Relaxed structures: amorphous Ca52Zr21Pd18Ti9

A learned potential made each cell by melting and quenching, and DFT then relaxed it at 0 K.

A cell of the glass, with its volume free (52 Ca, 18 Pd, 9 Ti and 21 Zr atoms), relaxed in r2SCAN:
100
Lattice="14.4528 0 0 0 14.4528 0 0 0 14.4528" pbc="T T T"
Ca 11.033 12.26 0.093
Zr 6.996 13.4 0.247
Ca 13.846 0.642 0.539
Ca 9.18 5.038 0.464
Zr 4.494 11.471 0.478
Ca 6.28 2.505 0.559
Ca 10.864 8.486 0.762
Ca 7.437 7.926 1.728
Pd 13.984 12.334 1.697
Ca 14.041 6.988 1.766
Zr 2.054 13.13 1.829
Pd 9.192 13.402 1.75
Ca 4.685 5.393 1.907
Pd 9.255 10.609 2.07
Pd 2.285 7.224 2.249
Zr 4.414 8.79 2.188
Zr 1.419 10.036 2.175
Ca 2.645 2.022 2.257
Zr 4.852 13.829 2.4
Zr 6.717 11.346 2.776
Zr 7.506 0.496 3.071
Ca 10.963 0.95 3.138
Ti 3.715 11.266 3.21
Ca 13.798 3.318 3.258
Ca 12.077 11.048 3.356
Ca 8.17 3.871 3.781
Ca 11.182 5.961 3.773
Zr 14.194 13.953 4.014
Zr 9.093 12.651 4.43
Ca 2.229 5.449 4.507
Ca 9.03 8.822 4.458
Pd 5.612 9.363 4.501
Ti 1.298 11.607 4.522
Ti 2.556 14.079 4.482
Ca 5.069 2.281 4.823
Zr 2.618 9.074 4.85
Ti 6.243 13.396 5.102
Ca 13.776 8.527 5.217
Ca 5.92 6.516 5.322
Pd 8.665 1.074 5.379
Pd 13.27 1.482 5.549
Zr 1.468 1.892 6.03
Pd 13.508 11.596 5.999
Zr 3.889 11.798 5.976
Ca 10.933 2.896 6.132
Zr 7.197 10.993 6.107
Zr 11.804 13.733 6.38
Ca 13.952 4.79 6.792
Ti 1.072 13.66 6.809
Ti 3.756 0.121 6.963
Pd 7.525 8.306 7.047
Pd 6.301 0.763 7.056
Ca 10.734 10.577 7.133
Zr 4.988 9.251 7.267
Zr 1.453 10.539 7.347
Zr 8.474 13.518 7.279
Ca 7.639 3.233 7.413
Ca 9.891 6.547 7.486
Ca 2.381 7.31 7.848
Ca 3.732 3.763 7.956
Zr 5.649 12.411 8.191
Zr 13.641 1.086 8.255
Ti 13.628 12.316 8.489
Ti 2.069 1.11 8.842
Ca 13.2 8.069 8.777
Pd 0.809 3.337 8.852
Pd 11.085 12.957 8.923
Ti 2.69 12.825 8.963
Ca 6.44 6.285 9.084
Pd 3.703 10.55 9.127
Ca 10.239 1.268 9.186
Ca 7.808 9.952 9.417
Ca 5.818 0.855 9.847
Ca 12.291 4.254 10.023
Pd 0.549 13.782 10.025
Ca 1.081 10.188 10.637
Ca 1.562 5.564 10.737
Pd 3.287 0.094 11.033
Ca 4.487 8.56 10.995
Ca 11.398 10.527 10.968
Ca 8.557 13.216 11.127
Ca 12.422 13.98 11.409
Ca 8.144 3.434 11.472
Ca 9.628 7.043 11.514
Ca 0.552 2.059 11.566
Ca 4.98 12.002 11.574
Ca 4.097 3.01 12.006
Ca 13.303 7.21 12.461
Pd 6.84 0.855 12.668
Ca 1.536 13.133 12.833
Ca 6.045 6.271 13.109
Ca 7.883 10.215 13.572
Zr 4.38 0.057 13.725
Pd 2.143 1.509 13.937
Ca 12.37 3.937 13.927
Ca 2.528 8.067 13.875
Ca 9.615 1.174 14.044
Ca 13.927 10.43 14
Pd 5.338 8.967 14.062
Ca 1.609 4.48 14.44

A cell of the glass, with its volume free (52 Ca, 18 Pd, 9 Ti and 21 Zr atoms), relaxed in r2SCAN:
100
Lattice="14.4042 0 0 0 14.4042 0 0 0 14.4042" pbc="T T T"
Ca 5.512 1.733 0.182
Ca 4.383 5.882 0.256
Ca 1.164 7.533 0.436
Ca 11.935 7.358 0.521
Zr 12.558 0.047 0.642
Zr 1.316 14.103 0.622
Pd 9.951 5.366 0.828
Ca 9.085 0.533 1.182
Zr 4.251 13.072 1.377
Zr 11.428 3.145 1.473
Ca 13.794 11.326 1.483
Zr 14.341 2.294 1.785
Ca 7.684 3.954 2.014
Ca 8.17 7.624 2.12
Pd 4.63 3.67 2.211
Ca 3.71 9.478 2.239
Pd 6.475 14.237 2.224
Ti 1.998 4.274 2.259
Zr 2.908 1.206 2.729
Zr 13.604 5.181 2.74
Ca 7.024 11.375 2.708
Pd 2.467 6.8 2.875
Pd 11.59 0.763 3.048
Ca 10.68 12.352 3.059
Ti 14.171 0.007 3.258
Zr 2.125 12.576 3.361
Zr 10.482 5.142 3.535
Ti 5.618 1.743 3.742
Ca 0.014 8.399 3.73
Ca 5.228 6.244 3.794
Ca 10.838 8.767 4.141
Ti 9.651 2.206 4.227
Ti 1.039 2.686 4.493
Pd 4.593 10.951 4.507
Zr 4.804 13.55 4.473
Zr 12.399 3.082 4.609
Ti 3.566 3.755 4.691
Pd 8.389 6.332 4.844
Zr 7.925 14.344 4.814
Zr 1.346 5.577 4.957
Pd 1.351 0.018 5.224
Zr 7.044 3.267 5.447
Ca 6.898 8.918 5.371
Zr 12.553 5.991 5.591
Ca 13.999 11.702 5.613
Ti 3.517 1.429 5.689
Ca 2.994 8.925 5.776
Ca 11.546 14.351 5.881
Zr 9.77 4.313 6.447
Pd 3.962 5.966 6.429
Pd 14.042 4.114 6.762
Ti 8.959 1.474 6.872
Ti 2.02 3.379 6.936
Zr 6.743 5.781 6.88
Ca 9.741 11.407 6.88
Zr 5.983 0.758 7.003
Ca 6.009 11.714 7.074
Pd 11.579 2.541 7.186
Ca 9.683 7.603 7.32
Ca 2.755 13.027 7.35
Ca 14.318 1.118 7.682
Zr 4.641 3.651 7.657
Ca 13.131 8.674 7.656
Ca 1.75 6.393 8.255
Pd 2.852 1.406 8.413
Zr 7.392 3.159 8.471
Ca 5.102 8.095 8.735
Ca 12.306 4.944 8.943
Ca 12.544 12.231 9.364
Pd 9.728 3.862 9.475
Ca 1.466 10.173 9.453
Ca 8.086 13.734 9.451
Ca 11.117 1.44 9.778
Ca 8.056 6.114 9.951
Ca 1.524 3.453 10.258
Ca 4.846 1.121 10.524
Ca 7.892 9.953 10.452
Ca 4.641 11.745 10.692
Ca 10.993 8.287 10.94
Ca 4.889 4.897 11.049
Ca 1.536 13.855 11.06
Ca 14.26 6.751 11.508
Pd 6.068 7.652 11.487
Ca 3.205 7.983 11.848
Ca 8.317 2.397 11.999
Ca 13.562 1.699 12.498
Ca 11.091 4.549 12.466
Ca 13.469 10.324 12.453
Ca 10.717 13.276 12.455
Pd 2.013 5.36 12.756
Pd 13.926 13.071 13.147
Ca 7.992 6.417 13.306
Pd 3.64 14.101 13.326
Ca 6.758 13.049 13.37
Pd 10.886 1.673 13.511
Ca 2.389 11.283 13.562
Ca 2.544 2.66 13.721
Ca 5.935 9.475 13.754
Zr 14.212 4.569 14.288
Ca 9.746 10.308 14.277

A cell of the glass, with its volume free (52 Ca, 18 Pd, 9 Ti and 21 Zr atoms), relaxed in r2SCAN:
100
Lattice="14.4563 0 0 0 14.4563 0 0 0 14.4563" pbc="T T T"
Pd 4.481 2.888 0.031
Pd 0.156 6.819 0.024
Pd 14.424 2.208 0.142
Ca 2.927 8.168 0.327
Ca 14.407 13.654 0.627
Pd 10.264 6.382 0.735
Ca 7.346 6.957 0.905
Ca 2.013 4.517 1.063
Ca 9.094 0.578 1.356
Pd 2.974 13.597 1.539
Ca 5.313 11.854 1.83
Ca 13.104 4.958 1.901
Ca 11.935 8.432 2.049
Ca 5.278 1.093 2.323
Ca 12.474 1.578 2.335
Ca 5.269 4.604 2.322
Ca 1.575 11.127 2.621
Ca 8.491 10.023 2.787
Ca 9.426 4.575 2.876
Ca 11.592 12.389 3.121
Ca 1.907 1.585 3.203
Ca 1.018 7.239 3.328
Ca 4.627 8.43 3.701
Ca 7.854 13.548 4.598
Ca 3.755 13.395 4.807
Pd 4.535 1.757 5.125
Ca 13.351 9.883 5.075
Ca 7.07 3.06 5.275
Ca 3.602 4.586 5.312
Ca 11.632 6.267 5.327
Ca 10.617 2.122 5.473
Ca 7.647 6.808 5.534
Ca 14.23 3.688 5.571
Ca 14.303 14.007 5.769
Ca 6.143 10.696 6.338
Ca 9.874 9.763 6.406
Pd 9.483 4.742 6.555
Ca 2.502 10.525 6.63
Ca 10.99 13.181 6.591
Pd 8.614 0.545 7.029
Ca 0.726 7.276 7.029
Zr 2.795 1.525 7.113
Zr 5.956 0.441 7.255
Pd 4.315 12.82 7.588
Ca 4.508 7.171 7.766
Pd 6.82 5.3 7.911
Zr 1.946 4.239 8.099
Zr 11.535 3.89 8.193
Ca 13.368 11.246 8.188
Zr 8.211 3.008 8.304
Zr 5.001 3.134 8.386
Pd 13.799 5.182 8.534
Zr 14.253 1.955 8.621
Ca 11.962 7.611 8.582
Ca 8.263 12.585 8.713
Pd 12.849 14.033 8.722
Zr 10.497 1.103 8.944
Ca 1.719 13.381 9.014
Zr 9.495 5.578 9.448
Pd 1.802 6.677 9.686
Zr 4.579 0.35 9.886
Ti 2.432 2.227 10.015
Ca 7.868 8.493 9.968
Ca 4.973 11.456 10.018
Ca 1.294 9.521 10.262
Zr 7.484 0.867 10.362
Zr 3.755 4.91 10.445
Pd 12.484 1.779 10.677
Ti 0.602 4.092 10.686
Zr 6.894 4.927 10.688
Ca 11.044 10.586 10.659
Zr 13.862 6.714 11.119
Ti 10.512 14.146 11.135
Ca 4.272 8.03 11.248
Zr 9.399 2.997 11.251
Zr 12.004 4.376 11.255
Pd 11.117 7.533 11.313
Ca 13.76 13.291 11.444
Ti 5.228 2.739 11.478
Pd 2.52 0.273 11.767
Ti 0.298 1.803 12.041
Ca 8.017 12.414 12.395
Zr 9.333 5.853 12.479
Ti 1.797 6.143 12.454
Pd 6.833 7.099 12.464
Ti 2.434 3.505 12.575
Pd 9.121 0.72 12.95
Ti 14.097 4.424 13.163
Zr 4.849 5.249 13.166
Ca 2.772 12.044 13.174
Ca 5.498 0.073 13.297
Zr 11.863 1.383 13.309
Ti 12.202 6.507 13.5
Ca 13.896 9.548 13.51
Ca 9.712 8.981 13.554
Ca 6.07 9.728 13.564
Ca 7.478 3.228 13.935
Ca 11.085 12.521 14.026
Zr 10.963 3.927 14.126
Zr 2.49 1.128 14.269

A cell of the glass, with its volume free (52 Ca, 18 Pd, 9 Ti and 21 Zr atoms), relaxed in r2SCAN:
100
Lattice="14.404 0 0 0 14.404 0 0 0 14.404" pbc="T T T"
Pd 10.906 0.279 0.023
Ca 8.783 2.588 0.264
Ca 2.703 12.253 0.29
Ca 2.625 1.734 0.466
Ca 5.735 10.557 1.106
Ca 13.751 14.292 1.258
Ca 5.667 14.33 1.472
Pd 8.298 5.423 1.606
Ti 13.014 7.186 1.584
Zr 13.92 3.404 1.728
Pd 10.389 7.677 1.92
Zr 11.313 4.856 1.998
Ca 5.812 3.422 2.146
Ca 1.845 8.223 2.051
Ca 12.493 10.199 2.274
Ca 9.902 13.087 2.364
Zr 11.354 1.754 2.52
Pd 8.097 0.956 2.939
Ca 5.706 6.746 2.98
Pd 4.159 12.404 3.12
Ti 8.936 3.379 3.329
Ca 2.359 4.443 3.295
Ca 8.656 9.335 3.383
Ca 1.402 11.547 3.517
Ca 2.728 0.633 3.907
Zr 13.754 5.77 4.12
Zr 9.19 6.11 4.197
Ti 11.721 7.506 4.23
Pd 14.116 8.576 4.262
Ca 6.942 12.729 4.258
Zr 13.884 2.543 4.357
Ti 11.209 3.931 4.532
Ca 4.673 9.843 4.552
Pd 6.774 4.592 4.682
Ca 12.776 13.737 4.747
Zr 9.799 1.203 5.126
Ca 6.386 1.744 5.399
Ca 2.229 7.37 5.959
Ca 11.214 10.537 5.997
Zr 8.994 3.921 6.336
Pd 9.986 7.864 6.288
Ca 3.819 12.671 6.416
Ti 11.456 5.687 6.491
Ca 3.485 3.91 6.57
Ca 6.309 6.621 6.62
Ca 0.41 10.589 6.641
Zr 14.221 4.324 6.729
Zr 11.929 2.588 6.934
Zr 13.527 7.364 6.921
Ca 7.9 9.701 7.127
Ca 0.636 0.551 7.162
Pd 8.751 1.551 7.742
Ca 7.266 13.242 7.869
Ca 10.977 14.004 8.032
Ca 4.317 9.717 8.521
Pd 1.753 2.747 8.561
Zr 9.351 6.147 8.615
Ca 4.233 1.006 8.723
Zr 11.343 8.44 8.823
Ca 6.731 3.711 8.865
Zr 1.107 5.294 9.066
Zr 12.474 5.502 9.199
Pd 4.842 12.662 9.338
Zr 10.223 3.198 9.39
Zr 13.563 2.622 9.615
Ca 0.827 8.574 9.634
Pd 13.572 14.293 9.568
Ca 12.964 11.51 9.817
Ca 2.07 12.412 9.964
Ca 4.226 6.058 10.236
Ca 7.266 7.978 10.447
Ca 9.419 11.128 10.372
Ca 7.806 0.846 10.611
Ti 10.293 7.189 11.158
Ca 2.474 2.937 11.259
Ca 11.286 0.374 11.415
Zr 8.547 4.995 11.435
Pd 11.608 9.567 11.445
Pd 1.463 6.435 11.539
Ca 5.879 11.126 11.598
Ti 14.176 4.502 11.713
Ti 11.523 4.766 11.822
Zr 13.071 7.232 11.768
Pd 9.73 2.683 12.018
Ca 4.532 14.199 12.106
Ca 0.313 0.155 12.232
Ca 5.834 3.22 12.735
Ca 3.228 8.635 12.72
Ca 14.386 10.166 13.225
Ca 11.569 11.916 13.507
Pd 0.415 2.819 13.574
Ca 8.265 13.424 13.618
Ca 9.119 9.371 13.83
Zr 12.088 2.739 13.854
Ca 6.524 6.669 13.893
Zr 10.19 6.124 13.989
Pd 0.404 7.5 13.986
Pd 11.921 8.451 14.045
Ca 2.36 5.283 14.079
Ti 13.169 5.38 14.059

A cell of the glass, with its volume free (52 Ca, 18 Pd, 9 Ti and 21 Zr atoms), relaxed in r2SCAN:
100
Lattice="14.4254 0 0 0 14.4254 0 0 0 14.4254" pbc="T T T"
Pd 1.457 14.168 0.005
Pd 13.339 4.145 0.097
Ca 3.877 12.371 0.077
Zr 0.698 11.394 0.213
Zr 11.295 8.06 0.344
Ca 7.788 3.947 0.808
Ti 13.949 6.664 1.099
Ca 5.091 9.014 1.156
Ca 1.605 3.843 1.274
Ca 13.122 13.748 1.443
Zr 11.346 5.219 1.606
Pd 10.308 12.62 1.579
Pd 9.155 9.355 1.756
Ca 5.522 1.123 1.989
Pd 2.501 10.235 1.96
Ca 7.564 11.861 2.04
Ca 9.33 0.813 2.123
Zr 11.856 10.546 2.106
Ti 14.354 9.059 2.196
Zr 2.343 7.047 2.447
Ca 1.916 0.43 2.735
Ca 8.532 6.764 2.939
Ca 12.825 2.308 3.037
Pd 13.74 4.975 3.036
Ca 4.894 4.747 3.195
Zr 11.796 7.738 3.195
Zr 0.541 11.796 3.876
Ca 4.219 12.085 3.879
Ca 5.408 8.184 4.429
Ca 11.332 13.091 4.442
Zr 0.162 7.033 4.522
Zr 2.069 9.323 4.457
Pd 13.969 14.287 4.476
Ca 8.271 3.246 4.723
Zr 13.033 9.666 4.847
Ca 9.344 9.977 4.83
Ca 1.446 3.82 5.036
Pd 2.997 6.435 4.977
Ca 11.712 5.077 5.229
Ca 4.638 1.483 5.478
Ca 7.429 13.755 5.549
Ca 1.667 0.109 6.44
Zr 2.442 11.408 6.581
Pd 4.559 13.241 6.634
Zr 13.742 12.275 6.747
Ca 5.013 4.844 6.814
Ca 12.698 1.567 6.924
Ca 8.017 6.829 6.945
Pd 11.481 10.681 6.872
Ca 5.995 10.755 7.015
Zr 0.385 9.398 7.235
Ca 3.616 7.945 7.357
Ca 11.902 7.712 7.794
Ca 10.392 13.201 7.883
Ca 9.739 3.934 8.213
Ca 0.637 5.729 8.286
Ca 6.924 1.987 8.418
Ca 9.206 9.925 8.877
Pd 7.035 4.928 9.08
Pd 2.282 9.51 9.094
Ti 12.655 10.864 9.217
Zr 1.013 11.969 9.287
Ca 4.006 14.303 9.293
Ca 1.088 1.808 9.704
Ca 7.328 13.02 9.951
Ca 4.262 4.013 10.176
Zr 13.162 13.622 10.246
Ca 4.327 10.916 10.313
Ca 6.47 7.681 10.417
Zr 0.054 8.709 10.382
Ca 12.535 3.822 10.484
Ca 10.169 0.961 10.624
Pd 12.921 6.606 10.614
Ca 9.842 6.472 10.82
Ca 3.031 7.4 10.933
Zr 10.667 11.836 11.332
Ti 13.888 11.089 11.628
Ca 7.687 3.813 11.666
Zr 11.674 9.094 11.724
Pd 8.961 9.421 11.737
Pd 4.767 13.311 11.863
Zr 1.657 13.19 11.968
Ti 1.98 10.216 12.313
Ca 0.87 5.245 12.397
Pd 4.487 8.876 12.771
Ca 6.743 10.95 12.779
Pd 13.214 13.405 12.93
Ca 3.653 1.533 13.035
Ti 12.391 6.17 13.086
Ca 7.241 0.196 13.182
Ca 14.197 1.656 13.17
Ti 13.951 8.824 13.464
Zr 10.599 13.622 13.569
Ca 10.864 2.771 13.707
Pd 9.899 5.492 13.699
Ti 12.273 11.062 13.803
Ca 4.544 5.76 13.905
Ca 7.968 7.648 13.873
Ti 9.758 10.697 14.051
Zr 1.951 8.228 14.402

A cell of the glass, with its volume free (52 Ca, 18 Pd, 9 Ti and 21 Zr atoms), relaxed in r2SCAN:
100
Lattice="14.4211 0 0 0 14.4211 0 0 0 14.4211" pbc="T T T"
Pd 4.21 10.678 0.129
Ca 10.309 8.945 0.212
Pd 0.092 2.767 0.389
Pd 0.129 9.877 0.44
Ca 12.271 4.535 1.044
Ca 2.583 1.478 1.355
Ca 8.944 14.031 1.425
Ca 12.14 11.703 1.496
Pd 2.247 7.006 1.664
Zr 4.746 8.381 1.765
Ti 2.322 10.167 1.9
Pd 2.762 12.718 2.023
Ca 4.473 4.906 2.109
Pd 9.155 11.195 2.271
Ca 6.018 1.231 2.454
Ca 9.398 5.9 2.612
Ca 14.074 8.139 2.624
Ti 7.577 9.258 2.719
Zr 5.234 11.428 2.747
Ca 14.134 0.679 2.814
Ca 0.821 4.612 2.901
Pd 6.549 6.7 3.061
Ca 10.381 2.5 3.487
Ca 10.804 9.39 3.915
Ca 0.319 11.888 3.926
Ti 7.49 12.648 3.906
Zr 2.638 7.977 4.166
Pd 8.353 0.623 4.27
Zr 3.463 13.698 4.331
Ti 5.41 9.081 4.558
Ti 3.082 10.799 4.568
Ca 10.806 13.139 4.557
Ca 7.142 3.873 4.979
Ca 3.018 2.473 5.149
Zr 8.02 7.351 5.128
Ca 12.139 6.027 5.21
Zr 4.889 6.368 5.39
Zr 7.953 10.267 5.404
Pd 1.022 0.02 5.52
Pd 9.772 4.68 5.502
Zr 6.092 0.415 5.733
Ca 13.309 2.207 5.736
Zr 5.383 11.816 6.029
Ca 14.397 9.206 6.42
Ca 1.299 5.615 6.53
Zr 8.212 12.888 6.554
Ti 2.352 12.558 6.819
Zr 3.579 9.339 6.904
Ca 9.352 1.784 7.021
Ca 13.431 12.87 7.344
Pd 4.006 0.037 7.352
Zr 6.459 8.226 7.439
Ca 10.558 9.687 7.533
Pd 6.539 5.529 7.589
Ca 9.343 6.134 8.048
Ca 4.884 3.053 8.097
Ca 1.23 1.296 8.265
Zr 4.045 6.617 8.263
Ca 12.29 4.078 8.528
Pd 1.723 7.735 8.637
Zr 7.201 10.998 8.702
Zr 6.551 13.915 8.684
Zr 4.217 11.922 8.955
Zr 1.518 10.464 9.224
Pd 13.194 10.467 9.169
Ca 10.037 12.877 9.256
Pd 1.674 13.129 9.352
Ca 13.44 7.43 9.587
Zr 4.614 9.245 9.865
Ca 1.866 4.589 10.021
Ca 7.774 3.369 10.073
Ca 3.958 0.327 10.586
Ca 10.966 1.549 10.828
Ca 7.8 8.574 10.963
Ca 13.596 12.886 10.966
Ca 11.137 9.702 11.089
Ca 5.328 5.956 11.163
Pd 8.337 11.486 11.246
Ti 5.812 11.602 11.249
Zr 2.396 7.896 11.302
Ca 10.263 5.781 11.89
Zr 0.201 9.842 11.918
Zr 3.004 10.903 11.905
Ca 7.566 0.005 11.956
Ca 13.309 3.932 12.151
Ca 1.194 1.372 12.421
Ti 4.865 8.94 12.795
Ca 10.38 12.552 12.966
Ca 5.076 2.951 13.151
Pd 12.581 10.861 13.253
Ca 13.513 7.411 13.537
Ca 1.894 4.987 13.849
Pd 4.22 6.708 13.889
Ti 2.274 8.567 14.041
Ca 8.908 3 14.077
Ca 4.614 13.498 14.107
Ca 12.27 0.982 14.27
Ca 7.265 10.929 14.272
Ca 0.859 12.546 14.271
Ca 7.121 6.577 14.35
